Relaxed crystal structures

CaZnUO5 (I4/mmm), relaxed in r2SCAN:
{"group": "I4/mmm", "cell": {"a": 5.5, "c": 16.353}, "sites": [["Ca", "4c", 0, 0.5, 0], ["Zn", "4e", 0, 0, 0.1247], ["U", "4e", 0, 0, 0.3631], ["O", "4e", 0, 0, 0.2426], ["O", "16m", 0.2447, 0.2447, 0.4105]]}

CaZnUO5 (C2/c), relaxed in r2SCAN:
{"group": "C2/c", "cell": {"a": 6.854, "b": 9.47, "c": 7.881, "beta": 114.49}, "sites": [["U", "4b", 0, 0.5, 0], ["Zn", "4e", 0, 0.187, 0.25], ["Ca", "4e", 0, 0.8365, 0.25], ["O", "4e", 0, 0.591, 0.25], ["O", "8f", 0.1875, 0.0472, 0.4207], ["O", "8f", 0.118, 0.3044, 0.1167]]}

CaZnUO5 (P21/c), relaxed in r2SCAN:
{"group": "P2_1/c", "cell": {"a": 7.835, "b": 5.379, "c": 11.13, "beta": 110.23}, "sites": [["U", "2a", 0, 0, 0], ["U", "2b", 0.5, 0, 0], ["Zn", "4e", 0.3783, 0.4947, 0.1699], ["Ca", "4e", 0.87, 0.5062, 0.1305], ["O", "4e", 0.2591, 0.2001, 0.0229], ["O", "4e", 0.0069, 0.1259, 0.1665], ["O", "4e", 0.1379, 0.6765, 0.0818], ["O", "4e", 0.6225, 0.2702, 0.1027], ["O", "4e", 0.5427, 0.7885, 0.175]]}

CaZnUO5 (P21/m), relaxed in r2SCAN:
{"group": "P2_1/m", "cell": {"a": 6.221, "b": 3.78, "c": 34.08, "beta": 94.96}, "sites": [["U", "2e", 0.1176, 0.25, 0.0472], ["U", "2e", 0.3528, 0.75, 0.1415], ["U", "2e", 0.5875, 0.25, 0.2359], ["U", "2e", 0.8244, 0.75, 0.3295], ["Ca", "2e", 0.6176, 0.75, 0.0472], ["Ca", "2e", 0.8528, 0.25, 0.1416], ["Ca", "2e", 0.0888, 0.75, 0.2359], ["Ca", "2e", 0.3238, 0.25, 0.3323], ["O", "2e", 0.3998, 0.25, 0.0255], ["O", "2e", 0.8353, 0.25, 0.0689], ["O", "2e", 0.2711, 0.75, 0.0727], ["O", "2e", 0.9642, 0.75, 0.0216], ["O", "2e", 0.6351, 0.75, 0.1198], ["O", "2e", 0.0708, 0.75, 0.1633], ["O", "2e", 0.5059, 0.25, 0.167], ["O", "2e", 0.1991, 0.25, 0.116], ["O", "2e", 0.8696, 0.25, 0.2142], ["O", "2e", 0.3061, 0.25, 0.2575], ["O", "2e", 0.7432, 0.75, 0.2617], ["O", "2e", 0.4353, 0.75, 0.2104], ["O", "2e", 0.1069, 0.75, 0.3084], ["O", "2e", 0.5366, 0.75, 0.3503], ["O", "2e", 0.9739, 0.25, 0.3541], ["O", "2e", 0.6689, 0.25, 0.3043], ["O", "2e", 0.877, 0.75, 0.4092], ["O", "2e", 0.3775, 0.25, 0.4086], ["Zn", "2e", 0.0406, 0.25, 0.4116], ["Zn", "2e", 0.5381, 0.75, 0.4106], ["Zn", "2e", 0.9034, 0.75, 0.4695], ["Zn", "2e", 0.4064, 0.25, 0.4692], ["O", "2e", 0.0647, 0.25, 0.4706], ["O", "2e", 0.5643, 0.75, 0.4703]]}

CaZnUO5 (Pmmn), relaxed in r2SCAN:
{"group": "Pmmn", "origin": 2, "cell": {"a": 3.721, "b": 17.6, "c": 6.184}, "sites": [["U", "4e", 0.25, 0.0907, 0.0972], ["Ca", "4e", 0.75, 0.0967, 0.5948], ["O", "4e", 0.25, 0.049, 0.3891], ["O", "4e", 0.25, 0.1326, 0.8002], ["O", "4e", 0.75, 0.1389, 0.2348], ["O", "4e", 0.75, 0.0415, 0.9513], ["O", "2a", 0.25, 0.25, 0.1122], ["O", "2b", 0.75, 0.25, 0.6109], ["Zn", "2b", 0.75, 0.25, 0.2777], ["Zn", "2a", 0.25, 0.25, 0.7733]]}

CaZnUO5 (Pm), relaxed in r2SCAN:
{"group": "Pm", "cell": {"a": 6.195, "b": 3.773, "c": 42.849, "beta": 93.89}, "sites": [["U", "1a", 0.112, 0, 0.0378], ["U", "1b", 0.3382, 0.5, 0.113], ["U", "1a", 0.5645, 0, 0.1882], ["U", "1b", 0.7902, 0.5, 0.2634], ["U", "1a", 0.0179, 0, 0.338], ["U", "1b", 0.8858, 0.5, 0.9626], ["U", "1a", 0.6596, 0, 0.8874], ["U", "1b", 0.4333, 0.5, 0.8122], ["U", "1a", 0.2074, 0, 0.737], ["U", "1b", 0.9781, 0.5, 0.6627], ["Ca", "1b", 0.6118, 0.5, 0.0378], ["Ca", "1a", 0.838, 0, 0.113], ["Ca", "1b", 0.0642, 0.5, 0.1883], ["Ca", "1a", 0.2912, 0, 0.2634], ["Ca", "1b", 0.517, 0.5, 0.3403], ["Ca", "1a", 0.3856, 0, 0.9627], ["Ca", "1b", 0.1594, 0.5, 0.8875], ["Ca", "1a", 0.9332, 0, 0.8122], ["Ca", "1b", 0.7058, 0.5, 0.7371], ["Ca", "1a", 0.4787, 0, 0.66], ["O", "1a", 0.3966, 0, 0.0203], ["O", "1a", 0.827, 0, 0.055], ["O", "1b", 0.2626, 0.5, 0.0579], ["O", "1b", 0.9605, 0.5, 0.0172], ["O", "1b", 0.6227, 0.5, 0.0955], ["O", "1b", 0.0531, 0.5, 0.1302], ["O", "1a", 0.4889, 0, 0.1331], ["O", "1a", 0.1867, 0, 0.0924], ["O", "1a", 0.8491, 0, 0.1707], ["O", "1a", 0.2796, 0, 0.2054], ["O", "1b", 0.7148, 0.5, 0.2083], ["O", "1b", 0.4127, 0.5, 0.1676], ["O", "1b", 0.0747, 0.5, 0.2459], ["O", "1b", 0.5058, 0.5, 0.2805], ["O", "1a", 0.9429, 0, 0.2837], ["O", "1a", 0.6399, 0, 0.2428], ["O", "1a", 0.3028, 0, 0.321], ["O", "1a", 0.7274, 0, 0.3544], ["O", "1b", 0.1646, 0.5, 0.3574], ["O", "1b", 0.8644, 0.5, 0.3177], ["O", "1b", 0.6007, 0.5, 0.9798], ["O", "1b", 0.1704, 0.5, 0.9451], ["O", "1a", 0.7343, 0, 0.942], ["O", "1a", 0.0364, 0, 0.9827], ["O", "1a", 0.3746, 0, 0.9046], ["O", "1a", 0.9442, 0, 0.8699], ["O", "1b", 0.508, 0.5, 0.8668], ["O", "1b", 0.8102, 0.5, 0.9075], ["O", "1b", 0.1482, 0.5, 0.8294], ["O", "1b", 0.7178, 0.5, 0.7947], ["O", "1a", 0.2823, 0, 0.7917], ["O", "1a", 0.5841, 0, 0.8324], ["O", "1a", 0.9224, 0, 0.7543], ["O", "1a", 0.491, 0, 0.7193], ["O", "1b", 0.0531, 0.5, 0.7164], ["O", "1b", 0.3575, 0.5, 0.7571], ["O", "1b", 0.6925, 0.5, 0.6792], ["O", "1b", 0.259, 0.5, 0.6442], ["O", "1a", 0.836, 0, 0.6411], ["O", "1a", 0.1317, 0, 0.6825], ["Zn", "1b", 0.2263, 0.5, 0.4033], ["Zn", "1a", 0.7227, 0, 0.4025], ["O", "1a", 0.063, 0, 0.4011], ["O", "1b", 0.5627, 0.5, 0.4007], ["Zn", "1a", 0.0822, 0, 0.4495], ["Zn", "1b", 0.5871, 0.5, 0.4493], ["O", "1b", 0.2432, 0.5, 0.45], ["O", "1a", 0.7433, 0, 0.4496], ["Zn", "1b", 0.2694, 0.5, 0.4975], ["Zn", "1a", 0.767, 0, 0.498], ["O", "1a", 0.1055, 0, 0.4974], ["O", "1b", 0.6122, 0.5, 0.4974], ["Zn", "1a", 0.1316, 0, 0.5453], ["Zn", "1b", 0.6281, 0.5, 0.5463], ["O", "1b", 0.2915, 0.5, 0.5445], ["O", "1a", 0.7849, 0, 0.5461], ["Zn", "1b", 0.3096, 0.5, 0.5924], ["Zn", "1a", 0.8139, 0, 0.5934], ["O", "1a", 0.1606, 0, 0.5922], ["O", "1b", 0.6458, 0.5, 0.595]]}

CaZnUO5 (C2/m), relaxed in r2SCAN:
{"group": "C2/m", "cell": {"a": 19.328, "b": 3.535, "c": 6.95, "beta": 97.02}, "sites": [["U", "4i", 0.0912, 0, 0.2761], ["Ca", "4i", 0.5981, 0, 0.7769], ["Zn", "4i", 0.7438, 0, 0.1532], ["O", "4i", 0.0956, 0, 0.5549], ["O", "4i", 0.0893, 0, 0.9982], ["O", "4i", 0.6596, 0, 0.2887], ["O", "4i", 0.5258, 0, 0.2632], ["O", "4i", 0.7151, 0, 0.8533]]}

CaZnUO5 (P-1), relaxed in r2SCAN:
{"group": "P-1", "cell": {"a": 6.018, "b": 5.583, "c": 8.733, "alpha": 117.78, "beta": 116.54, "gamma": 70.03}, "sites": [["Ca", "2i", 0.1737, 0.3146, 0.6732], ["Zn", "2i", 0.1779, 0.9379, 0.2471], ["U", "1d", 0.5, 0, 0], ["U", "1h", 0.5, 0.5, 0.5], ["O", "2i", 0.1465, 0.171, 0.8852], ["O", "2i", 0.1723, 0.3341, 0.3863], ["O", "2i", 0.2514, 0.8499, 0.4628], ["O", "2i", 0.4114, 0.8416, 0.1274], ["O", "2i", 0.4465, 0.6141, 0.7476]]}

CaZnUO5 (Pnma), relaxed in r2SCAN:
{"group": "Pnma", "cell": {"a": 8.086, "b": 6.852, "c": 9.07}, "sites": [["Ca", "4c", 0.1278, 0.25, 0.0692], ["Zn", "4c", 0.1269, 0.25, 0.4188], ["U", "4c", 0.3774, 0.25, 0.7572], ["O", "4c", 0.1257, 0.25, 0.8185], ["O", "4c", 0.3359, 0.25, 0.5276], ["O", "4c", 0.4131, 0.25, 0.9828], ["O", "8d", 0.1238, 0.0451, 0.2621]]}

CaZnUO5 (P-1), relaxed in r2SCAN+rVV10:
{"group": "P-1", "cell": {"a": 6.003, "b": 5.554, "c": 8.723, "alpha": 118.11, "beta": 116.74, "gamma": 69.89}, "sites": [["Ca", "2i", 0.1737, 0.3168, 0.6751], ["Zn", "2i", 0.1785, 0.9338, 0.2456], ["U", "1d", 0.5, 0, 0], ["U", "1h", 0.5, 0.5, 0.5], ["O", "2i", 0.1459, 0.177, 0.8872], ["O", "2i", 0.1714, 0.3333, 0.3848], ["O", "2i", 0.251, 0.8517, 0.4637], ["O", "2i", 0.411, 0.8383, 0.1257], ["O", "2i", 0.4455, 0.6134, 0.7477]]}

CaZnUO5 (Pca21), relaxed in r2SCAN:
{"group": "Pca2_1", "cell": {"a": 5.734, "b": 13.955, "c": 10.823}, "sites": [["Ca", "4a", 0.1886, 0.2143, 0], ["Ca", "4a", 0.1915, 0.6097, 0], ["Zn", "4a", 0.1024, 0.0502, 0.2299], ["Zn", "4a", 0.2428, 0.9562, 0.9822], ["U", "4a", 0.1161, 0.7951, 0.2273], ["U", "4a", 0.1238, 0.405, 0.2303], ["O", "4a", 0.0446, 0.4652, 0.0765], ["O", "4a", 0.0555, 0.0609, 0.0507], ["O", "4a", 0.0561, 0.8516, 0.0648], ["O", "4a", 0.0909, 0.3242, 0.6479], ["O", "4a", 0.0933, 0.7161, 0.6515], ["O", "4a", 0.1451, 0.7362, 0.3863], ["O", "4a", 0.1474, 0.344, 0.3865], ["O", "4a", 0.1828, 0.5319, 0.8024], ["O", "4a", 0.1929, 0.151, 0.7923], ["O", "4a", 0.2197, 0.9377, 0.7994]]}

CaUO4 (Pca21), relaxed in r2SCAN:
{"group": "Pca2_1", "cell": {"a": 5.783, "b": 5.42, "c": 10.984}, "sites": [["Ca", "4a", 0.1933, 0.7793, 0], ["U", "4a", 0.1197, 0.2567, 0.2304], ["O", "4a", 0.0447, 0.4164, 0.0788], ["O", "4a", 0.1346, 0.0914, 0.3838], ["O", "4a", 0.1797, 0.5707, 0.804], ["O", "4a", 0.0981, 0.0392, 0.6496]]}
